Relaxed structures: Al on InGaAs2(110)

The contact is strained to fit the semiconductor's face, in one or more orientations, and the learned potential PET-MAD chose the terminations. DFT then relaxed each cell, with the semiconductor's middle held.

A periodic cell with two interfaces (Al37As27Ga12In10), relaxed in r2SCAN:
86
Lattice="4.1541 5.9201 0 -4.1541 5.9201 0 1.0717 -2.8765 39.1984" pbc="T T T"
Ga 0 0 1.038
Ga 0 5.92 1.038
As -2.077 7.283 1.038
As 2.077 7.283 1.038
In -2.077 2.96 3.116
In 2.077 2.96 3.116
As 0 4.557 3.116
As 0 10.477 3.116
Ga 0 0 5.193
Ga 0 5.92 5.193
As -2.077 7.283 5.193
As 2.077 7.283 5.193
As -0.006 4.552 7.248
As -0.007 10.471 7.246
In -2.084 2.936 7.309
In 2.07 2.934 7.31
Ga -0.015 -0.015 9.305
Ga -0.014 5.908 9.308
As -2.087 7.27 9.428
As 2.068 7.273 9.43
As -0.043 4.279 11.17
As -0.043 10.194 11.162
Al -2.149 2.887 11.349
Al 2.003 2.882 11.35
Al 0.687 4.984 13.447
Al 0.871 1.821 13.517
Al -3.501 4.977 13.46
Al 0.858 7.739 13.507
Al -1.333 3.371 14.742
Al 2.812 3.411 14.739
Al -1.35 6.26 14.777
Al 2.816 6.287 14.769
Al 0.794 1.841 16.131
Al -3.41 4.834 16.146
Al 0.731 4.844 16.111
Al 0.785 7.785 16.113
Al -1.32 3.353 17.442
Al -1.347 6.288 17.441
Al 2.825 6.289 17.422
Al 2.824 3.382 17.456
Al 0.77 7.746 18.742
Al 0.759 1.811 18.779
Al -3.38 4.831 18.838
Al 0.745 4.844 18.765
Al -1.322 6.335 20.119
Al 2.833 6.296 20.078
Al -1.32 3.358 20.195
Al 2.793 3.365 20.182
Al 0.733 1.821 21.426
Al 0.718 4.894 21.43
Al 0.7 7.8 21.356
Al 0.851 -1.111 21.645
Al 2.767 6.647 22.681
Al -1.313 6.794 22.779
Al -1.073 4.24 23.365
Al 1.222 2.905 23.841
Al 0.976 8.639 23.828
As 3.201 4.475 23.896
Al -1.041 5.931 25.614
As 1.073 1.479 25.894
Al 3.165 5.984 25.873
As 1.042 7.325 25.925
As -1.026 4.42 27.614
Ga 1.052 3.038 27.815
As 3.147 4.411 27.752
Ga 1.07 8.938 27.818
In -1.013 5.983 29.759
In 3.151 5.997 29.847
As 1.071 1.692 29.881
As 1.067 7.599 29.884
Ga 1.069 3.048 31.943
As -1.007 4.425 31.893
As 3.15 4.409 31.931
Ga 1.074 8.964 31.942
As 1.072 1.681 34.006
In -1.005 6.004 34.006
In 3.149 6.004 34.006
As 1.072 7.601 34.006
Ga 1.072 3.044 36.083
As -1.005 4.406 36.083
As 3.149 4.406 36.083
Ga 1.072 8.964 36.083
As 1.072 1.681 38.16
In -1.005 6.004 38.16
In 3.149 6.004 38.16
As 1.072 7.601 38.16

A periodic cell with two interfaces (Al41As27Ga12In11), relaxed in r2SCAN:
91
Lattice="0 5.9201 0 -8.3083 0 0 -2.3626 1.0384 40.5554" pbc="T T T"
As -6.231 1.363 1.038
As -2.077 1.363 1.038
Ga -8.308 5.92 1.038
Ga -4.154 5.92 1.038
In -6.231 2.96 3.116
In -2.077 2.96 3.116
As -8.308 4.557 3.116
As -4.154 4.557 3.116
As -6.231 1.363 5.193
As -2.077 1.363 5.193
Ga -8.308 5.92 5.193
Ga -4.154 5.92 5.193
In -6.237 2.957 7.276
In -2.079 2.954 7.3
As -8.312 4.561 7.261
As -4.158 4.559 7.254
Ga -8.328 5.919 9.338
Ga -4.149 5.928 9.32
As -6.24 1.377 9.382
As -2.081 1.37 9.416
Al -6.222 2.983 11.229
As -4.12 4.337 11.22
As -8.344 4.328 11.255
Al -2.093 2.85 11.371
In -6.264 1.63 13.517
Al -3.514 4.922 13.583
Al -8.975 4.963 13.599
Al -9.07 1.898 13.657
Al -3.418 1.897 13.667
Al -7.615 3.426 15.515
Al -4.87 3.454 15.482
Al -2.085 0.447 15.577
Al -2.087 3.407 15.557
Al -7.636 6.23 15.601
Al -4.86 6.237 15.565
Al -9.026 1.907 17.515
Al -6.25 1.884 17.508
Al -3.501 1.902 17.486
Al -6.255 4.848 17.547
Al -3.478 4.854 17.54
Al -9.024 4.815 17.582
Al -7.629 3.347 19.499
Al -4.881 3.329 19.459
Al -2.109 3.342 19.5
Al -4.873 6.337 19.481
Al -7.646 6.369 19.506
Al -2.107 6.351 19.479
Al -3.526 1.878 21.446
Al -9.023 4.794 21.435
Al -6.263 4.828 21.417
Al -3.536 4.872 21.376
Al -9.037 1.859 21.492
Al -6.243 1.896 21.483
Al -2.221 3.404 23.314
Al -2.145 6.231 23.326
Al -7.627 3.262 23.438
Al -7.655 6.186 23.433
Al -4.936 3.5 23.547
Al -4.905 6.339 23.457
Al -3.393 1.677 25.444
As -9.214 2.751 25.396
Al -6.173 1.694 25.499
Al -8.981 5.325 25.637
Al -4.62 3.837 26.848
As -2.757 5.698 26.989
As -6.594 5.562 27.117
Al -7.504 3.236 27.175
As -4.496 2.5 29.023
Ga -2.45 1.053 29.09
As -8.573 2.34 29.157
Ga -6.499 0.957 29.273
In -8.592 4.024 31.179
In -4.404 3.979 31.184
As -2.366 5.626 31.189
As -6.478 5.556 31.317
Ga -2.355 1.035 33.287
Ga -6.517 1.065 33.319
As -8.601 2.418 33.269
As -4.424 2.401 33.28
In -8.594 3.998 35.363
In -4.44 3.998 35.363
As -6.517 5.596 35.363
As -2.363 5.596 35.363
Ga -6.517 1.038 37.44
Ga -2.363 1.038 37.44
As -8.594 2.401 37.44
As -4.44 2.401 37.44
In -8.594 3.998 39.517
In -4.44 3.998 39.517
As -6.517 5.596 39.517
As -2.363 5.596 39.517

A periodic cell with two interfaces (Al68As37Ga15In15), relaxed in r2SCAN:
135
Lattice="4.1541 5.9201 0 -8.3083 5.9201 0 -3.7392 3.0395 38.972" pbc="T T T"
Ga -4.154 5.92 1.038
Ga 0 5.92 1.038
As -6.231 7.283 1.038
As -2.077 7.283 1.038
As 2.077 7.283 1.038
Ga -4.154 11.84 1.038
In -2.077 2.96 3.116
As -4.154 4.557 3.116
As 0 4.557 3.116
In -6.231 8.88 3.116
In -2.077 8.88 3.116
As -4.154 10.477 3.116
Ga -4.154 5.92 5.193
Ga 0 5.92 5.193
As -6.231 7.283 5.193
As -2.077 7.283 5.193
As 2.077 7.283 5.193
Ga -4.154 11.84 5.193
As -0.004 4.545 7.24
In -2.084 2.941 7.304
As -4.169 4.541 7.254
In -6.227 8.862 7.307
In -2.105 8.87 7.284
As -4.165 10.499 7.258
Ga -4.175 5.877 9.338
Ga -0.039 5.923 9.293
Ga -4.154 11.863 9.329
As -6.218 7.302 9.443
As -2.108 7.268 9.371
As 2.037 7.286 9.425
As -0.018 4.32 11.162
As -4.125 10.277 11.21
Al -2.156 8.803 11.268
Al -6.222 8.892 11.331
Al -2.039 2.875 11.365
As -4.252 4.323 11.358
As -2.515 7.312 13.166
Al -4.701 5.963 13.418
Al -3.635 11.267 13.493
Al -1.357 1.519 13.653
Al -0.662 4.276 13.68
Al -6.8 7.93 13.693
Al -6.329 10.791 13.745
Al -3.289 3.562 13.78
Al -0.057 6.933 13.813
Al -2.766 7.968 15.586
Al -6.189 4.705 15.72
Al -4.679 10.09 15.821
Al -3.546 5.242 15.921
Al -5.39 7.421 15.942
Al -7.339 9.56 15.94
Al -1.658 3.078 15.998
Al 1.723 6.351 16.026
Al -8.059 6.866 15.95
Al -0.929 5.773 16.064
Al -0.169 8.483 16.084
Al -6.586 6.26 18.233
Al -5.85 8.954 18.234
Al -3.199 9.505 18.168
Al -4.754 4.176 18.263
Al -2.097 4.665 18.331
Al 0.559 5.188 18.315
Al -3.965 6.845 18.262
Al -1.362 7.399 18.31
Al 1.314 7.878 18.329
Al -8.492 8.408 18.298
Al -5.069 11.63 18.264
Al -1.683 3.099 20.622
Al -6.236 4.726 20.629
Al -3.596 5.282 20.604
Al -0.943 5.813 20.592
Al -8.087 6.834 20.583
Al -5.463 7.406 20.562
Al -2.843 7.961 20.628
Al -0.208 8.527 20.607
Al -7.348 9.545 20.61
Al -4.712 10.083 20.59
Al -6.592 12.232 20.586
Al -9.595 7.421 22.845
Al -3.169 3.726 22.892
Al -0.547 4.247 22.864
Al -5.11 5.844 22.924
Al -2.452 6.408 22.901
Al 0.196 6.954 22.876
Al -6.962 7.936 22.874
Al -4.295 8.526 22.934
Al -6.171 10.643 22.947
Al -1.69 9.087 22.984
Al -3.563 11.167 22.962
Al -4.693 4.301 25.145
Al -8.486 8.518 25.1
Al -7.753 11.278 25.095
Al -2.084 4.878 25.244
Al -1.269 7.513 25.247
Al 1.363 7.974 25.199
Al -5.833 8.985 25.197
Al -6.637 6.321 25.303
Al -3.93 7.04 25.31
Al -5.141 11.761 25.328
Al -3.633 8.714 27.423
As -1.731 10.338 27.394
As -5.6 10.35 27.478
Al -3.76 2.953 27.576
As -1.687 4.374 27.648
Al -7.816 9.073 27.578
In -5.778 5.989 29.565
As -7.816 7.645 29.607
As -3.726 7.612 29.64
In -5.757 11.99 29.619
In -1.682 6.013 29.676
As 0.406 7.574 29.667
Ga -3.735 3.036 31.719
Ga -7.869 8.963 31.71
Ga -3.735 8.967 31.71
As -9.96 10.302 31.718
As -5.799 10.345 31.678
As -1.654 10.328 31.673
In -5.816 5.999 33.779
In -1.662 5.999 33.779
As -7.893 7.597 33.779
As -3.739 7.597 33.779
In -5.816 11.92 33.779
As -7.893 13.517 33.779
Ga -3.739 3.039 35.856
Ga -7.893 8.96 35.856
Ga -3.739 8.96 35.856
As -9.97 10.322 35.856
As -5.816 10.322 35.856
As -1.662 10.322 35.856
In -5.816 5.999 37.933
In -1.662 5.999 37.933
As -7.893 7.597 37.933
As -3.739 7.597 37.933
In -5.816 11.92 37.933
As -7.893 13.517 37.933

A periodic cell with two interfaces (Al68As37Ga15In15), relaxed in r2SCAN:
135
Lattice="4.1541 5.9201 0 -8.3083 5.9201 0 -1.8275 4.5505 38.8533" pbc="T T T"
Ga -4.154 5.92 1.038
Ga 0 5.92 1.038
As -6.231 7.283 1.038
As -2.077 7.283 1.038
As 2.077 7.283 1.038
Ga -4.154 11.84 1.038
In -2.077 2.96 3.116
As -4.154 4.557 3.116
As 0 4.557 3.116
In -6.231 8.88 3.116
In -2.077 8.88 3.116
As -4.154 10.477 3.116
Ga -4.154 5.92 5.193
Ga 0 5.92 5.193
As -6.231 7.283 5.193
As -2.077 7.283 5.193
As 2.077 7.283 5.193
Ga -4.154 11.84 5.193
As -4.178 4.515 7.195
As -0.005 4.524 7.242
In -2.088 2.932 7.289
In -2.118 8.862 7.287
As -4.149 10.52 7.278
In -6.202 8.865 7.357
Ga -4.269 5.92 9.192
Ga -0.085 5.894 9.289
As 2.035 7.222 9.368
As -2.171 7.251 9.372
Ga -4.099 11.883 9.364
As -6.194 7.412 9.591
As -4.35 4.259 11.09
Al -2.277 2.869 11.208
As -0.3 4.415 11.317
Al -2.208 8.725 11.33
As -3.998 10.434 11.372
Al -5.439 8.078 11.999
Al -4.614 5.684 13.193
Al -3.138 12.207 13.211
Al 0.308 5.935 13.322
Al -7.618 8.984 13.301
Al -2.392 7.172 13.426
Al 2.538 7.457 13.417
Al -0.038 8.61 13.41
Al -5.494 10.635 13.394
Al -1.975 4.434 13.453
Al -2.05 11.138 15.523
Al -0.925 3.085 15.632
Al -3.618 4.182 15.636
Al -4.311 9.52 15.613
Al -4.68 12.196 15.631
Al -1.287 5.804 15.681
Al -3.963 6.869 15.697
Al 0.969 7.401 15.692
Al -6.581 7.911 15.675
Al -1.726 8.491 15.686
Al -7.003 10.596 15.688
Al -3.673 11.004 17.917
Al -0.295 4.539 17.993
Al -2.923 5.625 18.003
Al 1.986 6.168 17.987
Al -5.586 6.691 17.995
Al -0.673 7.242 17.989
Al -8.239 7.772 17.968
Al -3.323 8.317 17.982
Al 1.609 8.859 17.975
Al -5.957 9.387 17.973
Al -1.043 9.945 17.956
Al -4.57 5.47 20.291
Al 0.323 5.992 20.308
Al -2.31 7.093 20.308
Al 2.613 7.624 20.32
Al -4.965 8.189 20.34
Al -0.021 8.703 20.302
Al -2.676 9.766 20.297
Al -5.33 10.852 20.262
Al -3.06 12.48 20.296
Al -1.916 4.391 20.353
Al -7.569 9.229 20.379
Al -3.788 10.896 22.489
Al -3.05 5.576 22.62
Al -5.638 6.67 22.602
Al 1.562 8.778 22.635
Al -1.132 9.848 22.607
Al -6.444 11.997 22.563
Al -0.687 7.168 22.674
Al -3.373 8.252 22.736
Al -0.336 4.463 22.759
Al -4.101 13.599 22.767
Al -6.014 9.337 22.986
Al -2.307 11.136 24.692
Al -1.517 5.789 24.815
Al -5.075 11.675 24.802
Al 0.439 10.027 24.914
Al -1.238 3.065 25.076
Al -4.158 6.983 25.107
Al 0.812 7.259 25.064
Al -1.761 8.524 25.116
Al -7.375 7.61 25.503
As -5.493 9.151 25.593
Al -1.789 4.479 27.347
As 0.292 5.977 27.258
Al -1.866 10.322 27.34
As -3.935 5.839 27.357
As -3.834 11.945 27.436
Al -5.941 10.562 27.577
In 0.252 7.519 29.422
In -3.923 7.47 29.47
As -1.852 9.081 29.487
As 2.318 9.153 29.5
As -5.954 9.141 29.58
In -3.908 13.504 29.555
As -8.056 11.861 31.546
Ga -1.825 4.565 31.59
As -3.914 5.906 31.576
Ga -1.829 10.448 31.572
Ga -5.978 10.5 31.625
As -3.891 11.84 31.586
In -3.905 7.51 33.661
In 0.25 7.51 33.661
As -5.982 9.108 33.661
As -1.828 9.108 33.661
In -3.905 13.431 33.661
As -5.982 15.028 33.661
Ga -1.828 4.55 35.738
As -3.905 5.913 35.738
Ga -5.982 10.471 35.738
Ga -1.828 10.471 35.738
As -8.059 11.833 35.738
As -3.905 11.833 35.738
In -3.905 7.51 37.815
In 0.25 7.51 37.815
As -5.982 9.108 37.815
As -1.828 9.108 37.815
In -3.905 13.431 37.815
As -5.982 15.028 37.815
